Relaxed structures: P63/mmc Mo2GaC(10-10) on Im-3m W(110)

1 cell of Mo2GaC(10-10) on 6 of W(110), with [1-210] along [001]; the film is strained by +3.7% and +2.3% in the plane and −2.3% along its normal. The learned potential PET-MAD placed the film on the substrate, for up to three pairs of terminations. DFT then relaxed up to 6 Å on each side of the interface, with the rest of the substrate held and the rest of the film rigid, and the same atoms of each slab alone.

The interface (10 C, 10 Ga, 20 Mo and 36 W atoms), relaxed in r2SCAN+rVV10:
76
Lattice="1.8238 2.5792 0 -10.9426 7.7376 0 0 0 38.4" pbc="T T F"
W -1.823 1.292 6.559
W 0.913 1.292 6.559
W -5.47 3.871 6.559
W -2.735 3.871 6.559
W -9.118 6.451 6.559
W -6.382 6.451 6.559
W 0.001 0.001 8.71
W -3.646 2.58 8.71
W -0.911 2.58 8.71
W -7.294 5.16 8.71
W -4.558 5.16 8.71
W -8.206 7.739 8.71
W -1.824 1.29 10.938
W 0.912 1.29 10.938
W -5.471 3.869 10.938
W -2.736 3.869 10.938
W -9.119 6.448 10.938
W -6.383 6.448 10.938
W -0.024 0.017 13.149
W -7.272 5.142 13.149
W -8.207 7.737 13.124
W -3.648 2.579 13.226
W -0.946 2.603 13.204
W -4.526 5.134 13.204
W 0.869 1.32 15.344
W -9.119 6.448 15.286
W -6.341 6.418 15.344
W -1.851 1.309 15.477
W -3.621 6.429 15.477
W -2.736 3.869 15.586
W -8.208 7.737 17.377
W -10.912 7.716 17.527
W -5.503 7.76 17.527
W -0.902 2.572 17.784
W -4.571 5.166 17.784
W -3.648 2.579 17.888
C -1.289 0.911 19.283
C -4.184 6.826 19.283
Ga -7.296 9.027 19.451
Mo -6.465 6.505 19.666
Mo -9.95 8.971 19.666
Mo -0.957 2.611 20.763
Mo -4.516 5.127 20.763
Ga -1.825 5.158 21.458
Ga -8.208 7.738 21.571
Mo -0.059 0.042 21.916
Mo -5.415 7.696 21.916
C -0.134 2.029 22.68
C -5.34 5.709 22.681
Mo -0.137 3.963 23.523
Mo -3.513 6.352 23.522
Ga -9.12 6.449 23.729
Ga -2.738 3.868 24.351
Mo -6.438 6.479 24.395
Mo -9.977 8.998 24.394
C 0.912 3.222 25.235
C -4.559 7.092 25.236
Mo -0.967 2.607 26.078
Mo -4.509 5.127 26.078
Ga -8.207 7.74 26.134
Ga -1.826 5.157 26.85
Mo -5.571 7.806 26.925
Mo -9.024 10.246 26.929
C 0.086 1.869 27.826
C -5.564 5.864 27.826
Mo -0.033 3.888 28.597
Mo -3.619 6.424 28.595
Ga -9.121 6.459 29.019
Ga -2.738 3.868 29.218
Mo 0.85 1.328 29.584
Mo -6.325 6.407 29.586
C 0.89 3.234 30.529
C -4.54 7.077 30.527
Mo -1.133 2.733 30.922
Mo -4.344 5.003 30.918
Ga -1.825 5.157 31.955

The strained slab of P63/mmc Mo2GaC(10-10) alone (10 C, 10 Ga and 20 Mo atoms), relaxed in r2SCAN+rVV10:
40
Lattice="1.8238 2.5792 0 -10.9426 7.7376 0 0 0 26.88" pbc="T T F"
Ga -7.301 9.027 6.846
Mo -6.571 6.576 7.728
Mo -9.855 8.899 7.728
C 0.918 3.216 8.165
C -4.578 7.101 8.166
Mo -0.883 2.555 9.113
Mo -4.6 5.182 9.113
Ga -8.213 7.737 9.376
Ga -1.83 5.158 9.721
Mo -5.495 7.747 10.076
Mo -9.108 10.307 10.075
C -0.092 1.996 10.859
C -5.393 5.741 10.859
Mo -0.121 3.949 11.759
Mo -3.54 6.365 11.757
Ga -7.301 9.027 11.784
Ga -2.744 3.867 12.552
Mo -6.443 6.479 12.595
Mo -9.982 8.998 12.594
C 0.907 3.222 13.435
C -4.564 7.091 13.437
Mo -0.972 2.607 14.278
Mo -4.514 5.127 14.278
Ga -8.212 7.739 14.335
Ga -1.831 5.157 15.05
Mo -5.576 7.806 15.125
Mo -9.029 10.245 15.13
C 0.081 1.869 16.026
C -5.569 5.864 16.026
Mo -0.038 3.888 16.797
Mo -3.624 6.423 16.795
Ga -9.126 6.459 17.219
Ga -2.743 3.867 17.418
Mo 0.845 1.328 17.784
Mo -6.33 6.407 17.786
C 0.885 3.233 18.729
C -4.545 7.076 18.728
Mo -1.138 2.733 19.123
Mo -4.349 5.002 19.118
Ga -1.83 5.157 20.156
